Relaxed point defects in Ag5Ta5CuGeCs12Te5S19 (P1)

Each is one defect in a periodic cell, named by the atoms that it adds and removes. Nearby atoms may have rearranged, and its site needn't be the most stable one. Unless it was free, the lattice is the bulk crystal's, which may come from another functional.

One Ag vacancy (Ag9Cs24Cu2Ge2S38Ta10Te10, net moment 1 μB), relaxed in r2SCAN+rVV10:
95
Lattice="-12.0974 0.0508 0.1343 -21.951 0.0228 -12.2372 9.1618 -21.2557 -0.2184" pbc="T T T"
Cs -17.794 -15.865 -10.859
Cs -24.121 -1.71 -10.91
Cs -23.891 -15.873 -10.767
Cs -26.632 -8.756 -10.812
Cs -20.621 -8.612 -10.842
Cs -30.507 -2.047 -10.841
S -17.535 -6.906 -10.672
S -17.871 -20.969 -10.608
S -11.849 -20.967 -10.64
S -15.294 -18.301 -10.551
S -21.436 -3.838 -10.541
S -21.373 -18.246 -10.414
S -20.792 -13.894 -10.368
S -14.779 -13.904 -10.419
S -24.257 -11.263 -10.406
S -18.237 -11.216 -10.438
S -23.716 -6.706 -10.349
S -27.42 -3.923 -10.292
Ta -10.473 -19.755 -9.285
Ta -16.548 -19.687 -9.257
Ag -19.569 -19.64 -9.302
Ag -13.523 -19.609 -9.29
Ta -16.466 -5.565 -9.259
Ag -25.532 -5.31 -9.178
Ta -13.409 -12.592 -9.144
Ag -22.492 -12.519 -9.084
Ta -19.47 -12.545 -9.076
Ag -16.443 -12.468 -9.126
Ta -22.441 -5.244 -9.136
S -9.117 -21.219 -8.175
S -15.238 -21.085 -8.024
S -20.838 -6.391 -7.972
S -12.102 -13.958 -7.868
S -15.075 -6.787 -7.932
S -18.145 -13.883 -7.792
Te -5.867 -18.276 -7.693
Te -18.397 -4.503 -7.716
Te -8.794 -11.041 -7.589
Te -11.853 -18.369 -7.486
Te -14.764 -10.987 -7.524
Te -11.869 -3.965 -7.538
Cs -15.19 -1.827 -7.463
Cs -8.955 -15.905 -7.383
Cs -14.988 -15.887 -7.3
Cs -17.93 -8.706 -7.281
Cs -11.806 -8.581 -7.323
Cs -21.242 -1.475 -7.036
Cs -3.639 -19.7 -4.909
Cs -9.571 -19.867 -4.761
Cs -9.639 -5.289 -4.783
Cs -6.699 -12.453 -4.715
Cs -15.83 -5.137 -4.669
Cs -12.713 -12.429 -4.647
S -6.984 -2.587 -4.452
S -7.186 -17.157 -4.402
S -1.144 -17.159 -4.438
S -4.204 -9.942 -4.357
S -9.749 -14.478 -4.253
S -3.68 -14.463 -4.322
S -10.253 -9.887 -4.289
S -6.744 -7.258 -4.328
S -12.808 -7.21 -4.249
S -15.875 -0.748 -4.213
S -13.003 -3.076 -3.921
S -9.841 -0.318 -3.864
Ag 0.669 -15.957 -3.103
Ag -5.386 -15.901 -3.099
Ta -2.357 -15.836 -3.055
Ag -2.411 -8.644 -3.097
Ta -8.4 -15.839 -3.008
Ag -8.456 -8.605 -2.996
Ta -5.427 -8.581 -3.014
Cu -5.371 -1.821 -2.997
Ge -8.401 -1.747 -2.963
Ta -11.48 -8.53 -2.941
Ge -14.425 -1.761 -2.869
Cu -11.416 -1.75 -2.902
S -9.817 -3.16 -2.019
S -1.017 -14.53 -1.752
S -4.102 -7.2 -1.771
S -12.99 -0.431 -1.827
S -7.074 -14.502 -1.726
S -10.147 -7.161 -1.699
S -3.786 -2.791 -1.644
Cs 5.297 -19.869 -1.483
Te 2.334 -17.496 -1.533
Te -3.771 -17.423 -1.471
S -6.925 -0.911 -1.538
Te -6.838 -10.125 -1.379
Te -0.79 -10.112 -1.422
Cs -0.723 -19.66 -1.252
Cs 2.134 -12.531 -1.261
Cs -6.853 -5.033 -1.269
Cs -3.909 -12.523 -1.196
Cs -0.973 -5.241 -1.231
